Relaxed point defects in GaLaTe2 (R-3m)

Each is one defect in a periodic cell, named by the atoms that it adds and removes. Nearby atoms may have rearranged, and its site needn't be the most stable one. Unless it was free, the lattice is the bulk crystal's, which may come from another functional.

One Ga vacancy (Ga15La16Te32), relaxed in r2SCAN:
63
Lattice="9.1801 -5.3002 -7.6201 0 10.6003 -7.6201 18.3603 10.6003 -7.6201" pbc="T T T"
Te 22.956 13.253 -20.913
La 18.394 10.62 -19.023
La 22.991 10.619 -19.023
La 20.692 14.602 -19.023
Te 20.69 11.945 -17.158
Te 13.829 7.984 -17.135
Te 22.956 7.983 -17.135
Te 18.392 15.889 -17.135
Ga 13.767 5.319 -15.213
Ga 18.393 5.32 -15.211
Ga 23.016 5.321 -15.217
Ga 11.49 9.263 -15.213
Ga 16.1 9.296 -15.155
Ga 20.682 9.297 -15.153
Ga 13.804 13.268 -15.211
Ga 18.392 13.262 -15.153
Ga 16.116 17.272 -15.217
Te 9.215 2.61 -13.302
Te 13.827 2.654 -13.293
Te 18.394 2.67 -13.269
Te 6.868 6.676 -13.302
Te 11.561 6.675 -13.298
Te 9.212 10.647 -13.293
Te 11.51 14.595 -13.269
Te 16.135 6.659 -13.245
Te 20.647 6.659 -13.248
Te 13.834 10.644 -13.245
Te 18.392 10.619 -13.213
Te 16.09 14.552 -13.248
La 6.934 4.004 -11.502
La 11.492 4.003 -11.497
La 9.213 7.95 -11.497
La 9.213 0.018 -11.404
La 13.795 0.019 -11.404
La 16.094 4 -11.404
La 4.622 7.969 -11.404
La 13.803 7.97 -11.395
La 6.914 11.937 -11.404
La 11.511 11.938 -11.404
La 18.392 7.988 -11.309
La 16.114 11.934 -11.309
Te 6.911 1.387 -9.561
Te 11.515 1.384 -9.559
Te 4.657 5.292 -9.561
Te 9.21 5.318 -9.594
Te 13.773 5.289 -9.557
Te 6.956 9.28 -9.559
Te 11.467 9.283 -9.557
Te 9.213 -2.574 -9.506
Te 16.097 1.344 -9.539
Te 2.377 9.265 -9.506
Te 16.05 9.266 -9.502
Te 9.212 13.268 -9.539
Ga 9.212 2.678 -7.659
Ga 6.925 6.639 -7.659
Ga 6.937 -1.338 -7.59
Ga 4.624 2.67 -7.594
Ga 11.504 6.642 -7.645
Ga 2.309 6.677 -7.59
Te 4.591 0.046 -5.629
Te 2.336 3.953 -5.629
Te 6.917 3.994 -5.648
La 2.311 1.334 -3.69
